Relaxed structures: Fd-3m La2Hf2O7(110) on F-43m GaSb(110)

1 cell of La2Hf2O7(110) on 3 of GaSb(110), with [1-10] along [1-1-2]; the film is strained by −1.4% and −1.4% in the plane and +1.2% along its normal. The learned potential PET-MAD placed the film on the substrate, for up to three pairs of terminations. DFT then relaxed up to 6 Å on each side of the interface, with the rest of the substrate held and the rest of the film rigid, and the same atoms of each slab alone.

The interface (33 Ga, 20 Hf, 20 La, 70 O and 33 Sb atoms), relaxed in r2SCAN+rVV10:
176
Lattice="4.3202 6.1097 0 -8.6404 6.1097 0 0 0 57.6" pbc="T T F"
Sb -2.166 1.736 6.874
Sb -6.486 7.846 6.874
Sb -2.166 7.846 6.874
Ga -0.007 0.458 7.654
Ga -4.328 6.568 7.654
Ga -0.007 6.568 7.654
Ga -2.155 3.026 9.212
Ga -6.476 9.136 9.212
Ga -2.156 9.136 9.212
Sb -4.317 4.568 9.34
Sb 0.003 4.568 9.34
Sb -4.317 10.677 9.34
Sb -2.157 1.552 11.447
Sb -6.477 7.662 11.447
Sb -2.157 7.662 11.447
Ga 0.003 0.015 11.483
Ga -4.317 6.124 11.483
Ga 0.003 6.124 11.483
Ga -2.16 3.055 13.628
Ga 2.16 3.055 13.628
Sb -4.32 4.582 13.628
Sb 0 4.582 13.628
Ga -2.16 9.165 13.628
Sb -4.32 10.692 13.628
Ga 0 0 15.789
Sb -2.16 1.527 15.789
Ga -4.32 6.11 15.789
Ga 0 6.11 15.789
Sb -6.48 7.637 15.789
Sb -2.16 7.637 15.789
Ga -2.16 3.055 17.949
Ga 2.16 3.055 17.949
Sb -4.32 4.582 17.949
Sb 0 4.582 17.949
Ga -2.16 9.165 17.949
Sb -4.32 10.692 17.949
Ga 0 0 20.109
Sb -2.16 1.527 20.109
Ga -4.32 6.11 20.109
Ga 0 6.11 20.109
Sb -6.48 7.637 20.109
Sb -2.16 7.637 20.109
Ga -2.16 3.055 22.269
Ga 2.16 3.055 22.269
Sb -4.32 4.582 22.269
Sb 0 4.582 22.269
Ga -2.16 9.165 22.269
Sb -4.32 10.692 22.269
Ga -0.006 0.004 24.399
Sb -2.157 1.539 24.396
Ga -4.332 6.136 24.414
Sb -2.121 7.61 24.429
Ga 0.032 6.075 24.476
Sb -6.503 7.662 24.454
Sb -4.31 10.526 26.443
Ga -2.102 3.153 26.465
Sb -4.326 4.574 26.566
Ga -2.132 9.071 26.627
Ga 2.076 3.031 26.67
Sb 0.008 4.698 26.754
Ga 0.102 0.286 28.066
Ga -4.242 6.543 28.296
Sb -2.017 1.646 28.588
Ga -0.082 6.457 28.868
Sb -6.485 7.733 28.952
Sb -2.213 8 29.049
O 0.027 5.916 30.685
La -0.084 3.305 31.292
O -2.481 2.649 31.427
Hf 1.853 6.69 31.491
O -0.47 0.864 31.749
O 2.103 4.659 31.834
O -7.065 8.319 32.904
O -1.043 4.252 33.185
La -1.437 6.597 33.185
O -3.899 10.663 33.237
La -3.476 3.542 33.252
O -3.729 5.971 33.277
O 1.115 6.958 33.303
O -1.265 8.814 33.28
Hf -5.706 9.759 33.35
Hf -7.941 6.547 33.358
O -0.478 1.031 34.805
O -6.569 6.08 34.817
O -4.773 8.613 34.824
O 2.02 4.524 34.854
La -2.42 9.632 35.044
Hf -4.548 6.558 35.059
Hf 1.83 6.601 35.242
La -0.385 3.63 35.28
O -2.647 2.501 35.525
O -2.609 7.08 35.521
O -4.421 4.582 35.588
O -0.09 6.092 35.584
O 0.792 2.769 37.099
Hf -3.559 3.539 37.118
O -1.738 4.552 37.108
O 2.583 6.097 37.09
La -7.771 6.564 37.119
Hf -1.39 6.608 37.12
O -5.267 7.062 37.093
O -0.983 8.601 37.135
La -5.634 9.575 37.108
O -3.479 10.378 37.078
O -2.638 2.499 38.686
O -4.404 4.554 38.685
O -0.097 6.087 38.686
O -2.624 7.074 38.688
La -0.282 3.526 39.027
Hf -4.599 6.58 39.028
Hf 1.879 6.582 39.027
La -2.441 9.635 39.028
O -0.465 0.964 39.369
O 2.076 4.553 39.368
O -6.576 6.091 39.371
O -4.797 8.608 39.371
La -3.521 3.524 40.949
O -1.346 4.279 40.949
O -3.912 6.09 40.948
Hf -7.841 6.581 40.948
La -1.361 6.58 40.948
O 1.192 7.068 40.949
O -1.377 8.884 40.949
Hf -5.682 9.637 40.947
O -3.891 10.661 40.946
O 1.168 2.502 40.952
O -0.464 0.964 42.529
O 2.076 4.555 42.526
O -6.578 6.087 42.527
O -4.798 8.609 42.527
La -0.281 3.526 42.869
Hf -4.602 6.582 42.868
Hf 1.882 6.58 42.869
La -2.442 9.636 42.868
O -2.637 2.499 43.212
O -4.405 4.553 43.209
O -0.096 6.091 43.212
O -2.625 7.073 43.21
O 0.783 2.774 44.79
Hf -3.522 3.527 44.788
O -1.73 4.551 44.787
O 2.568 6.09 44.789
La -7.841 6.58 44.789
Hf -1.361 6.581 44.789
O -5.288 7.068 44.79
O -0.992 8.612 44.793
La -5.681 9.634 44.789
O -3.506 10.388 44.79
O -2.611 2.496 46.333
O -4.401 4.56 46.33
O -0.087 6.067 46.336
O -2.626 7.066 46.332
La -0.411 3.614 46.604
Hf 1.836 6.612 46.644
Hf -4.557 6.55 46.814
La -2.409 9.616 46.828
O -0.469 1.014 47.053
O 2.026 4.543 47.053
O -6.569 6.079 47.102
O -4.779 8.607 47.104
O 1.187 7.075 48.548
O -3.717 5.958 48.62
Hf -7.973 6.562 48.559
O -1.267 8.807 48.61
Hf -5.703 9.77 48.557
O -1.125 4.121 48.684
La -1.404 6.57 48.743
O -3.898 10.671 48.677
La -3.526 3.576 48.756
O 1.557 2.231 49.009
O -0.515 0.891 50.145
O 2.128 4.628 50.145
Hf 1.734 6.688 50.37
La -0.116 3.422 50.534
O -2.529 2.594 50.737
O -0.148 5.954 50.729

The strained slab of Fd-3m La2Hf2O7(110) alone (20 Hf, 20 La and 70 O atoms), relaxed in r2SCAN+rVV10:
110
Lattice="4.3202 6.1097 0 -8.6404 6.1097 0 0 0 33.6" pbc="T T F"
O -2.501 2.586 7.01
O -0.125 5.943 7.011
La -0.097 3.412 7.206
Hf 1.754 6.68 7.369
O -0.496 0.892 7.587
O 2.142 4.62 7.586
O -7.056 8.328 8.709
La -3.486 3.541 9.001
La -1.353 6.556 9.006
O -1.113 4.124 9.068
O -3.69 5.948 9.107
O -1.253 8.805 9.093
O -3.903 10.681 9.069
Hf -7.968 6.573 9.184
O 1.215 7.062 9.189
Hf -5.705 9.772 9.185
O -6.559 6.085 10.627
O -4.776 8.606 10.627
O -0.464 1.04 10.676
O 2.012 4.541 10.676
Hf -4.535 6.544 10.876
La -2.413 9.627 10.862
Hf 1.849 6.613 11.13
La -0.402 3.62 11.175
O -2.634 2.501 11.411
O -4.418 4.565 11.4
O -0.089 6.099 11.411
O -2.63 7.092 11.401
O 2.603 6.08 12.948
O -5.262 7.059 12.931
O -3.465 10.369 12.908
O 0.81 2.764 12.957
Hf -3.562 3.552 12.963
O -1.735 4.564 12.966
La -7.745 6.557 12.954
Hf -1.39 6.623 12.964
O -0.977 8.61 12.987
La -5.618 9.566 12.954
O -2.633 2.505 14.534
O -4.399 4.56 14.533
O -0.093 6.093 14.534
O -2.619 7.079 14.536
La -0.278 3.532 14.875
Hf -4.594 6.586 14.876
Hf 1.883 6.587 14.875
La -2.437 9.641 14.876
O -0.46 0.969 15.217
O 2.081 4.559 15.216
O -6.571 6.097 15.219
O -4.793 8.614 15.219
O 1.173 2.508 16.8
La -3.517 3.53 16.797
O -1.341 4.284 16.797
O -3.907 6.096 16.796
Hf -7.836 6.587 16.796
La -1.356 6.586 16.796
O 1.197 7.074 16.797
O -1.372 8.889 16.797
Hf -5.677 9.643 16.795
O -3.886 10.666 16.794
O -0.459 0.97 18.377
O 2.081 4.56 18.374
O -6.573 6.093 18.375
O -4.793 8.614 18.375
La -0.276 3.531 18.717
Hf -4.597 6.587 18.716
Hf 1.886 6.586 18.717
La -2.438 9.641 18.716
O -2.632 2.504 19.06
O -4.4 4.559 19.057
O -0.091 6.097 19.06
O -2.62 7.079 19.058
O 0.788 2.779 20.638
Hf -3.517 3.533 20.636
O -1.726 4.557 20.635
O 2.573 6.096 20.637
La -7.836 6.586 20.637
Hf -1.356 6.587 20.637
O -5.283 7.074 20.638
O -0.987 8.618 20.641
La -5.677 9.64 20.638
O -3.501 10.394 20.638
O -2.606 2.501 22.181
O -4.396 4.566 22.178
O -0.082 6.072 22.184
O -2.622 7.072 22.18
La -0.406 3.619 22.452
Hf 1.841 6.617 22.492
Hf -4.552 6.556 22.662
La -2.404 9.622 22.676
O -0.465 1.019 22.901
O 2.03 4.549 22.901
O -6.565 6.084 22.95
O -4.774 8.613 22.952
Hf -7.968 6.567 24.407
O 1.192 7.081 24.396
Hf -5.698 9.776 24.405
O -1.12 4.127 24.532
O -3.712 5.963 24.468
O -1.263 8.813 24.458
O -3.894 10.676 24.525
La -3.521 3.582 24.604
La -1.4 6.575 24.591
O 1.561 2.236 24.857
O -0.511 0.896 25.993
O 2.133 4.633 25.992
Hf 1.739 6.693 26.218
La -0.111 3.427 26.382
O -2.525 2.599 26.585
O -0.143 5.959 26.577
